Relaxed structures: Fm-3m BaO(100) on I-42d ZnCN2(110)

7 cells of BaO(100) on 3 of ZnCN2(110), with [001] along [001]; the film is strained by −1.2% and −4.5% in the plane and +2.3% along its normal. The learned potential PET-MAD placed the film on the substrate, for up to three pairs of terminations. DFT then relaxed up to 6 Å on each side of the interface, with the rest of the substrate held and the rest of the film rigid, and the same atoms of each slab alone.

The interface (49 Ba, 36 C, 72 N, 49 O and 36 Zn atoms), relaxed in r2SCAN+rVV10:
242
Lattice="5.4492 0 0 -2.7246 18.44 0 0 0 50.4" pbc="T T F"
N 3.701 1.429 7.088
N 0.976 7.576 7.088
N -1.748 13.723 7.088
C 4.797 1.826 7.316
C 2.072 7.973 7.316
C -0.652 14.119 7.316
N 0.507 2.255 7.524
N 3.232 8.402 7.524
N 0.507 14.549 7.524
N 4.515 5.273 7.839
N 1.791 11.42 7.839
N -0.934 17.566 7.839
Zn 0.602 4.112 7.904
Zn 3.327 10.259 7.904
Zn 0.602 16.405 7.904
Zn 2.042 1.152 7.963
Zn -0.683 7.299 7.963
Zn 2.041 13.446 7.963
C 3.395 4.938 8.193
C 0.67 11.084 8.193
C -2.055 17.231 8.193
N 2.289 4.678 8.63
N -0.436 10.825 8.63
N 2.289 16.971 8.63
N 2.243 1.418 10.018
N -0.481 7.565 10.018
N 2.243 13.711 10.018
C 3.361 1.137 10.413
C 0.636 7.284 10.413
C 3.361 13.431 10.413
Zn 2.044 4.971 10.613
Zn -0.68 11.118 10.613
Zn 2.044 17.265 10.613
N 4.482 0.795 10.767
N 1.757 6.941 10.767
N -0.967 13.088 10.767
N 0.428 3.847 10.862
N 3.153 9.993 10.862
N 0.428 16.14 10.862
Zn 0.665 1.841 11.106
Zn 3.389 7.987 11.106
Zn 0.665 14.134 11.106
C 4.77 4.223 11.222
C 2.046 10.37 11.222
C -0.679 16.516 11.222
N 3.667 4.548 11.625
N 0.943 10.694 11.625
N -1.782 16.841 11.625
N 0.929 1.615 13.093
N 3.654 7.761 13.093
N 0.929 13.908 13.093
C 2.043 1.948 13.479
C -0.681 8.095 13.479
C 2.043 14.242 13.479
Zn 3.406 4.331 13.611
Zn 0.681 10.477 13.611
Zn -2.043 16.624 13.611
N 3.158 2.333 13.812
N 0.433 8.48 13.812
N 3.158 14.627 13.812
N 1.796 5.407 13.968
N -0.929 11.553 13.968
N 1.796 17.7 13.968
Zn 4.768 1.258 14.169
Zn 2.043 7.404 14.169
Zn -0.681 13.551 14.169
C 0.681 5.022 14.302
C 3.406 11.168 14.302
C 0.681 17.315 14.302
N -0.433 4.688 14.687
N 2.291 10.835 14.687
N -0.433 16.981 14.687
N 5.016 1.459 16.167
N 2.291 7.606 16.167
N -0.433 13.752 16.167
C 0.681 1.125 16.552
C 3.406 7.272 16.552
C 0.681 13.418 16.552
Zn -0.681 4.889 16.684
Zn 2.043 11.036 16.684
Zn -0.681 17.183 16.684
N 1.796 0.74 16.886
N -0.929 6.887 16.886
N 1.796 13.033 16.886
N 3.158 3.813 17.041
N 0.433 9.96 17.041
N -2.291 16.107 17.041
Zn 3.406 1.816 17.243
Zn 0.681 7.963 17.243
Zn -2.043 14.109 17.243
C 2.043 4.198 17.375
C -0.681 10.345 17.375
C 2.043 16.492 17.375
N 0.929 4.532 17.76
N 3.653 10.679 17.76
N 0.929 16.826 17.76
N 3.694 1.647 19.231
N 0.943 7.755 19.243
N -1.78 13.913 19.224
C 2.061 8.074 19.634
C -0.688 14.244 19.649
C 4.78 2 19.666
Zn 0.627 16.628 19.737
Zn 0.666 4.45 19.783
Zn 3.357 10.428 19.751
N 3.172 8.453 19.983
N 1.747 11.526 20.029
N 0.413 14.629 20.041
N -0.986 17.719 20.005
N 0.423 2.393 20.069
Zn 2.047 1.248 20.202
N 4.501 5.469 20.2
Zn 2.037 13.474 20.213
C 0.622 11.183 20.381
C -2.107 17.374 20.359
C 3.364 5.131 20.507
Zn -0.621 7.47 20.465
N -0.495 10.906 20.779
N 2.226 17.088 20.759
N 2.231 4.857 20.876
N 2.281 1.437 22.215
N 2.298 13.811 22.199
N -0.19 7.801 22.377
C 3.394 1.209 22.646
C 3.412 13.517 22.599
Zn 0.588 2.071 22.824
C 0.925 7.488 22.791
Zn -0.626 11.09 22.802
Zn 0.576 14.361 22.795
Zn 1.965 17.296 22.765
Zn 2.008 5.13 22.948
N -0.913 13.159 22.919
N 4.522 0.882 23.007
N 0.38 16.242 23.111
N 2.016 7.118 23.222
N 0.498 3.917 23.289
C -0.782 16.627 23.368
C 4.738 4.2 23.469
N 3.31 10.081 23.466
C 2.147 10.513 23.571
N 3.595 4.406 23.736
N 1.03 10.932 23.738
N -1.882 16.932 23.718
Zn 3.819 8.116 23.811
O -1.11 7.831 25.595
Ba 1.873 2.641 26.342
Ba 1.686 7.88 26.326
Ba 1.879 18.39 26.337
Ba 4.523 5.197 26.439
Ba -0.885 10.563 26.366
Ba 1.824 13.094 26.364
Ba -0.898 15.774 26.416
O 1.924 0.031 26.593
O 4.628 2.609 26.584
O -0.901 13.108 26.58
O 1.812 15.713 26.612
O 1.803 5.313 26.662
O 1.982 10.427 26.729
O 1.85 2.614 29.108
O 1.724 7.862 29.083
O -0.864 10.435 29.131
O 1.805 13.136 29.094
O -0.909 15.756 29.15
O 1.861 18.422 29.108
Ba 4.567 2.581 29.192
Ba 1.804 5.22 29.228
O 4.525 5.313 29.151
Ba 1.835 10.52 29.234
Ba -0.908 13.138 29.203
Ba 1.822 15.777 29.207
Ba -0.875 18.416 29.186
Ba -0.95 7.883 29.321
Ba 1.82 2.604 32.055
O 4.545 2.604 32.055
O 1.82 5.238 32.055
Ba 4.545 5.238 32.055
O -0.904 7.872 32.055
Ba 1.82 7.872 32.055
Ba -0.904 10.507 32.055
O 1.82 10.507 32.055
O -0.904 13.141 32.055
Ba 1.82 13.141 32.055
Ba -0.904 15.775 32.055
O 1.82 15.775 32.055
O -0.904 18.41 32.055
Ba 1.82 18.41 32.055
O 1.82 2.604 34.877
Ba 4.545 2.604 34.877
Ba 1.82 5.238 34.877
O 4.545 5.238 34.877
Ba -0.904 7.872 34.877
O 1.82 7.872 34.877
O -0.904 10.507 34.877
Ba 1.82 10.507 34.877
Ba -0.904 13.141 34.877
O 1.82 13.141 34.877
O -0.904 15.775 34.877
Ba 1.82 15.775 34.877
Ba -0.904 18.41 34.877
O 1.82 18.41 34.877
Ba 1.82 2.604 37.7
O 4.545 2.604 37.7
O 1.82 5.238 37.7
Ba 4.545 5.238 37.7
O -0.904 7.872 37.7
Ba 1.82 7.872 37.7
Ba -0.904 10.507 37.7
O 1.82 10.507 37.7
O -0.904 13.141 37.7
Ba 1.82 13.141 37.7
Ba -0.904 15.775 37.7
O 1.82 15.775 37.7
O -0.904 18.41 37.7
Ba 1.82 18.41 37.7
Ba 4.548 2.605 40.533
Ba 1.823 5.239 40.533
Ba -0.901 7.873 40.533
Ba 1.823 10.508 40.533
Ba -0.901 13.142 40.533
Ba 1.823 15.776 40.533
Ba -0.901 18.411 40.533
O 1.811 2.605 40.603
O 4.536 5.24 40.603
O 1.811 7.874 40.603
O -0.914 10.508 40.603
O 1.811 13.143 40.603
O -0.914 15.777 40.603
O 1.811 18.411 40.603
O 4.542 2.596 43.162
O 1.818 5.23 43.162
O -0.907 7.864 43.162
O 1.818 10.498 43.162
O -0.907 13.133 43.162
O 1.818 15.767 43.162
O -0.907 18.401 43.162
Ba 1.82 2.601 43.343
Ba 4.545 5.235 43.343
Ba 1.82 7.87 43.343
Ba -0.904 10.504 43.343
Ba 1.82 13.138 43.343
Ba -0.904 15.772 43.343
Ba 1.82 18.407 43.343

The strained slab of Fm-3m BaO(100) alone (49 Ba and 49 O atoms), relaxed in r2SCAN+rVV10:
98
Lattice="5.4492 0 0 -2.7246 18.44 0 0 0 30.24" pbc="T T F"
Ba 1.795 2.626 6.664
Ba 4.519 5.26 6.664
Ba 1.795 7.894 6.664
Ba -0.93 10.529 6.664
Ba 1.795 13.163 6.664
Ba -0.93 15.797 6.664
Ba 1.795 18.431 6.664
O 4.519 2.625 6.832
O 1.794 5.26 6.832
O -0.93 7.894 6.832
O 1.794 10.528 6.832
O -0.93 13.162 6.832
O 1.794 15.797 6.832
O -0.93 18.431 6.832
O 1.794 2.626 9.358
O 4.518 5.261 9.358
O 1.794 7.895 9.358
O -0.931 10.529 9.358
O 1.794 13.163 9.358
O -0.931 15.798 9.358
O 1.794 18.432 9.358
Ba 4.52 2.627 9.463
Ba 1.795 5.261 9.463
Ba -0.93 7.895 9.463
Ba 1.795 10.529 9.463
Ba -0.93 13.164 9.463
Ba 1.795 15.798 9.463
Ba -0.93 18.432 9.463
Ba 1.797 2.629 12.297
O 4.521 2.629 12.297
O 1.797 5.263 12.297
Ba 4.521 5.263 12.297
O -0.928 7.897 12.297
Ba 1.797 7.897 12.297
Ba -0.928 10.531 12.297
O 1.797 10.531 12.297
O -0.928 13.166 12.297
Ba 1.797 13.166 12.297
Ba -0.928 15.8 12.297
O 1.797 15.8 12.297
O -0.928 18.434 12.297
Ba 1.797 18.434 12.297
O 1.797 2.629 15.12
Ba 4.521 2.629 15.12
Ba 1.797 5.263 15.12
O 4.521 5.263 15.12
Ba -0.928 7.897 15.12
O 1.797 7.897 15.12
O -0.928 10.531 15.12
Ba 1.797 10.531 15.12
Ba -0.928 13.166 15.12
O 1.797 13.166 15.12
O -0.928 15.8 15.12
Ba 1.797 15.8 15.12
Ba -0.928 18.434 15.12
O 1.797 18.434 15.12
Ba 1.797 2.629 17.942
O 4.521 2.629 17.942
O 1.797 5.263 17.942
Ba 4.521 5.263 17.942
O -0.928 7.897 17.942
Ba 1.797 7.897 17.942
Ba -0.928 10.531 17.942
O 1.797 10.531 17.942
O -0.928 13.166 17.942
Ba 1.797 13.166 17.942
Ba -0.928 15.8 17.942
O 1.797 15.8 17.942
O -0.928 18.434 17.942
Ba 1.797 18.434 17.942
O 1.787 2.63 20.845
Ba 4.524 2.629 20.775
Ba 1.8 5.264 20.775
O 4.512 5.264 20.845
Ba -0.925 7.898 20.775
O 1.788 7.899 20.845
O -0.937 10.533 20.845
Ba 1.8 10.532 20.775
Ba -0.925 13.167 20.775
O 1.787 13.167 20.845
O -0.937 15.801 20.845
Ba 1.8 15.801 20.775
Ba -0.925 18.435 20.775
O 1.787 18.436 20.845
O 4.519 2.62 23.405
O 1.794 5.254 23.405
O -0.93 7.889 23.405
O 1.794 10.523 23.405
O -0.93 13.157 23.405
O 1.794 15.792 23.405
O -0.93 18.426 23.405
Ba 1.797 2.625 23.585
Ba 4.521 5.26 23.585
Ba 1.797 7.894 23.585
Ba -0.928 10.528 23.585
Ba 1.797 13.163 23.585
Ba -0.928 15.797 23.585
Ba 1.797 18.431 23.585
